Relaxed structures: F-43m InSb(110) on Pnna GeAsSe(001)

5 cells of InSb(110) on 3 of GeAsSe(001), with [1-11] along [110]; the film is strained by +4.7% and −1.3% in the plane and −1.7% along its normal. The learned potential PET-MAD placed the film on the substrate, for up to three pairs of terminations. DFT then relaxed up to 6 Å on each side of the interface, with the rest of the substrate held and the rest of the film rigid, and the same atoms of each slab alone.

The strained slab of F-43m InSb(110) alone (50 In and 50 Sb atoms), relaxed in r2SCAN+rVV10:
100
Lattice="5.0911 10.1889 0 -10.1823 10.1889 0 0 0 34.56" pbc="T T F"
Sb -0.768 5.013 6.841
Sb 3.307 7.052 6.841
Sb -7.894 9.091 6.839
Sb -3.822 11.128 6.84
Sb 0.249 13.166 6.84
In -2.177 2.738 7.676
In 1.897 4.777 7.676
In -5.23 8.852 7.676
In -1.158 10.889 7.676
In -4.211 17.004 7.675
In -1.428 6.342 9.273
In 2.645 8.38 9.272
In -8.555 10.417 9.272
In -4.482 12.455 9.272
In -0.409 14.493 9.272
Sb -4.228 6.851 9.368
Sb -0.155 8.889 9.368
Sb 3.918 10.927 9.368
Sb -7.283 12.964 9.368
Sb -3.21 15.002 9.368
In -1.963 2.319 11.611
In 2.11 4.357 11.611
Sb -0.691 4.862 11.611
Sb 3.382 6.9 11.611
In -5.018 8.432 11.611
Sb -7.818 8.938 11.611
In -0.945 10.47 11.611
Sb -3.745 10.976 11.611
Sb 0.328 13.013 11.611
In -4 16.584 11.611
In -1.454 6.395 13.879
Sb -4.254 6.9 13.878
In 2.619 8.433 13.879
Sb -0.181 8.938 13.878
In -8.582 10.47 13.879
Sb 3.891 10.976 13.878
In -4.509 12.508 13.879
Sb -7.309 13.013 13.878
In -0.436 14.546 13.879
Sb -3.236 15.051 13.878
In -1.963 2.319 16.146
In 2.11 4.357 16.146
Sb -0.691 4.862 16.146
Sb 3.382 6.9 16.146
In -5.018 8.432 16.146
Sb -7.818 8.938 16.146
In -0.945 10.47 16.146
Sb -3.745 10.976 16.146
Sb 0.328 13.013 16.146
In -4 16.584 16.146
In -1.454 6.395 18.414
Sb -4.254 6.9 18.414
In 2.619 8.433 18.414
Sb -0.181 8.938 18.414
In -8.582 10.47 18.414
Sb 3.891 10.976 18.414
In -4.509 12.508 18.414
Sb -7.309 13.013 18.414
In -0.436 14.546 18.414
Sb -3.236 15.051 18.414
In -1.963 2.319 20.682
In 2.11 4.357 20.682
Sb -0.691 4.862 20.682
Sb 3.382 6.9 20.682
In -5.018 8.432 20.682
Sb -7.818 8.938 20.682
In -0.945 10.47 20.682
Sb -3.745 10.976 20.682
Sb 0.328 13.013 20.682
In -4 16.584 20.682
In -1.454 6.395 22.95
Sb -4.254 6.9 22.95
In 2.619 8.433 22.95
Sb -0.181 8.938 22.95
In -8.582 10.47 22.95
Sb 3.891 10.976 22.95
In -4.509 12.508 22.95
Sb -7.309 13.013 22.95
In -0.436 14.546 22.95
Sb -3.236 15.051 22.95
Sb -0.665 4.818 25.194
Sb 3.408 6.856 25.194
Sb -7.792 8.894 25.194
Sb -3.72 10.932 25.194
Sb 0.353 12.97 25.194
In -1.939 2.281 25.273
In 2.134 4.319 25.273
In -4.994 8.394 25.273
In -0.921 10.432 25.273
In -3.975 16.546 25.273
In -1.669 6.815 26.881
In 2.404 8.852 26.881
In -8.796 10.89 26.881
In -4.723 12.928 26.881
In -0.65 14.966 26.881
Sb -4.33 7.046 27.704
Sb -0.257 9.084 27.704
Sb 3.816 11.122 27.704
Sb -7.385 13.159 27.704
Sb -3.312 15.197 27.704
